Relaxed crystal structures

PrCuGeH (P-3m1), relaxed in r2SCAN:
{"group": "P-3m1", "cell": {"a": 4.188, "c": 8.584}, "sites": [["Pr", "1a", 0, 0, 0], ["Pr", "1b", 0, 0, 0.5], ["Cu", "2d", "1/3", "2/3", 0.24], ["Ge", "2d", "1/3", "2/3", 0.7275], ["H", "2d", "1/3", "2/3", 0.049]]}

Pr2CuGe6 (C2/m), relaxed in r2SCAN:
{"group": "C2/m", "cell": {"a": 8.147, "b": 8.455, "c": 11.008, "beta": 100.64}, "sites": [["Pr", "8j", 0.4163, 0.2508, 0.1667], ["Cu", "4i", 0.1982, 0, 0.2956], ["Ge", "8j", 0.2217, 0.2783, 0.3879], ["Ge", "4i", 0.1438, 0, 0.0661], ["Ge", "4i", 0.6413, 0, 0.0747], ["Ge", "4i", 0.5027, 0, 0.3871], ["Ge", "4i", 0.9397, 0, 0.3875]]}

PrCuGe3 (Cmmm), relaxed in r2SCAN:
{"group": "Cmmm", "cell": {"a": 4.247, "b": 21.613, "c": 4.295}, "sites": [["Pr", "4j", 0, 0.333, 0.5], ["Cu", "4i", 0, 0.1098, 0], ["Ge", "4i", 0, 0.2193, 0], ["Ge", "4i", 0, 0.4435, 0], ["Ge", "4j", 0, 0.0566, 0.5]]}

Pr2CuGe6H3 (C2/m), relaxed in r2SCAN:
{"group": "C2/m", "cell": {"a": 8.137, "b": 8.417, "c": 12.903, "beta": 89.17}, "sites": [["Pr", "8j", 0.3717, 0.248, 0.1403], ["Cu", "4i", 0.1188, 0, 0.2503], ["Ge", "8j", 0.1198, 0.2802, 0.3269], ["Ge", "4i", 0.1249, 0, 0.0547], ["Ge", "4i", 0.6255, 0, 0.0636], ["Ge", "4i", 0.3985, 0, 0.3255], ["Ge", "4i", 0.8365, 0, 0.3137], ["H", "8j", 0.1172, 0.2423, 0.4436], ["H", "4i", 0.3506, 0, 0.4418]]}

Pr2CuGe6H4 (C2/m), relaxed in r2SCAN:
{"group": "C2/m", "cell": {"a": 8.108, "b": 8.399, "c": 13.013, "beta": 90.19}, "sites": [["Pr", "8j", 0.3757, 0.2508, 0.1406], ["Cu", "4i", 0.1263, 0, 0.2447], ["Ge", "8j", 0.1274, 0.2782, 0.3219], ["Ge", "4i", 0.1277, 0, 0.0546], ["Ge", "4i", 0.6237, 0, 0.0629], ["Ge", "4i", 0.4071, 0, 0.3209], ["Ge", "4i", 0.8474, 0, 0.3215], ["H", "8j", 0.127, 0.2419, 0.4379], ["H", "4i", 0.3663, 0, 0.4366], ["H", "4i", 0.8883, 0, 0.4373]]}

Cu6Ge (R-3), relaxed in r2SCAN:
{"group": "R-3", "cell": {"a": 6.768, "c": 6.31}, "sites": [["Ge", "3a", 0, 0, 0], ["Cu", "18f", 0.4295, 0.1453, -0.0024]]}

Cu3Ge (I4/mmm), relaxed in r2SCAN:
{"group": "I4/mmm", "cell": {"a": 3.679, "c": 7.292}, "sites": [["Ge", "2a", 0, 0, 0], ["Cu", "2b", 0, 0, 0.5], ["Cu", "4d", 0, 0.5, 0.25]]}

Cu7Ge2 (C2/m), relaxed in r2SCAN:
{"group": "C2/m", "cell": {"a": 8.135, "b": 3.671, "c": 7.752, "beta": 108.27}, "sites": [["Cu", "2a", 0, 0, 0], ["Cu", "4i", 0.3328, 0, 0.1094], ["Ge", "4i", 0.6663, 0, 0.2254], ["Cu", "4i", -0.0058, 0, 0.3336], ["Cu", "4i", 0.3339, 0, 0.4486]]}

Cu3Ge (Pmmn), relaxed in revTPSS:
{"group": "Pmmn", "origin": 2, "cell": {"a": 4.152, "b": 5.191, "c": 4.497}, "sites": [["Cu", "2a", 0.25, 0.25, 0.1662], ["Cu", "4e", 0.25, 0.0013, 0.6642], ["Ge", "2b", 0.25, 0.75, 0.1727]]}

Cu10Ge3 (C2/m), relaxed in r2SCAN:
{"group": "C2/m", "cell": {"a": 8.15, "b": 3.677, "c": 10.65, "beta": 94.19}, "sites": [["Ge", "2a", 0, 0, 0], ["Cu", "4i", 0.3075, 0, 0.0775], ["Cu", "4i", 0.615, 0, 0.1549], ["Cu", "4i", 0.9227, 0, 0.2309], ["Ge", "4i", 0.2301, 0, 0.31], ["Cu", "4i", 0.5334, 0, 0.3853], ["Cu", "4i", 0.8464, 0, 0.4645]]}

Cu7Ge2 (P21/m), relaxed in r2SCAN:
{"group": "P2_1/m", "cell": {"a": 4.498, "b": 4.174, "c": 11.948, "beta": 100.95}, "sites": [["Cu", "2e", 0.1636, 0.25, -0.0004], ["Ge", "2e", 0.7312, 0.25, 0.1124], ["Cu", "2e", 0.2769, 0.25, 0.2239], ["Cu", "2e", 0.8354, 0.25, 0.336], ["Cu", "2e", 0.3881, 0.25, 0.444], ["Cu", "2e", 0.9495, 0.25, 0.5551], ["Ge", "2e", 0.5023, 0.25, 0.6628], ["Cu", "2e", 0.0494, 0.25, 0.7777], ["Cu", "2e", 0.6071, 0.25, 0.8883]]}

Cu7Ge2 (Im-3m), relaxed in r2SCAN:
{"group": "Im-3m", "cell": {"a": 8.726}, "sites": [["Cu", "2a", 0, 0, 0], ["Ge", "12e", 0.3202, 0, 0], ["Cu", "16f", 0.17, 0.17, 0.17], ["Cu", "24h", 0, 0.3409, 0.3409]]}
